Relaxed surfaces of Pt2Al3 (P-3m1)

Miller indices refer to the conventional cell with roughly a = 4.2 Å, c = 5.2 Å. A slab's termination, or an adsorbate's site, needn't be the most stable one. Unless it was free, the lattice is the bulk crystal's, which may come from another functional.

A (0001) slab (6 Al and 4 Pt atoms), relaxed in RPBE:
10
Lattice="4.265 0 0 -2.1325 3.6936 0 0 0 23.1963" pbc="T T F"
Al 0 2.462 7.216
Pt 2.132 1.231 8.038
Al 0 0 8.899
Pt 0 2.462 9.894
Al 2.132 1.231 10.777
Al 0 2.462 12.419
Pt 2.132 1.231 13.303
Al 0 0 14.297
Pt 0 2.462 15.159
Al 2.132 1.231 15.981

A (0001) slab with H added as an adsorbate (18 Al, 1 H and 12 Pt atoms), relaxed in RPBE with the first 15 atoms held:
31
Lattice="0 7.3872 0 -6.3975 3.6936 0 0 0 23.1963" pbc="T T F"
Al -4.265 2.462 5.966
Al 0 2.462 5.966
Al -2.132 6.156 5.966
Pt -2.132 1.231 6.788
Pt -4.265 4.925 6.788
Pt 0 4.925 6.788
Al 0 0 7.649
Al -2.132 3.694 7.649
Al -4.265 7.387 7.649
Pt -4.265 2.462 8.644
Pt 0 2.462 8.644
Pt -2.132 6.156 8.644
Al -2.132 1.231 9.527
Al -4.265 4.925 9.527
Al 0 4.925 9.527
Al -0.001 2.463 11.18
Al -2.132 6.156 11.18
Al -4.265 9.848 11.18
Pt -2.133 1.231 12.027
Pt -0.001 4.924 12.027
Pt -4.265 4.925 12.102
Al -6.385 3.701 13.093
Al -2.146 3.701 13.093
Al -4.266 7.372 13.093
Pt -0.013 2.469 13.847
Pt -2.12 6.163 13.847
Pt -4.266 9.835 13.847
Al -2.134 1.231 14.711
Al -0.001 4.924 14.711
Al -4.264 4.925 14.968
H -4.267 4.924 16.566

A (0001) slab with H added as an adsorbate (18 Al, 1 H and 12 Pt atoms), relaxed in RPBE with the first 15 atoms held:
31
Lattice="0 7.3872 0 -6.3975 3.6936 0 0 0 23.1963" pbc="T T F"
Al -4.265 2.462 5.966
Al 0 2.462 5.966
Al -2.132 6.156 5.966
Pt -2.132 1.231 6.788
Pt -4.265 4.925 6.788
Pt 0 4.925 6.788
Al 0 0 7.649
Al -2.132 3.694 7.649
Al -4.265 7.387 7.649
Pt -4.265 2.462 8.644
Pt 0 2.462 8.644
Pt -2.132 6.156 8.644
Al -2.132 1.231 9.527
Al -4.265 4.925 9.527
Al 0 4.925 9.527
Al -0.002 2.461 11.135
Al -2.133 6.161 11.156
Al -4.261 9.846 11.156
Pt -2.106 1.246 12.072
Pt -4.29 4.947 12.07
Pt -6.391 8.586 12.07
Al -6.386 3.71 12.968
Al -2.113 3.696 12.968
Al -4.262 7.389 13.003
Pt -4.239 2.48 13.899
Pt -2.104 6.169 13.899
Pt -6.361 6.177 14.035
Al -4.164 4.904 14.7
Al -2.22 8.568 14.717
Al -6.365 8.717 14.7
H -0.606 2.113 15.522
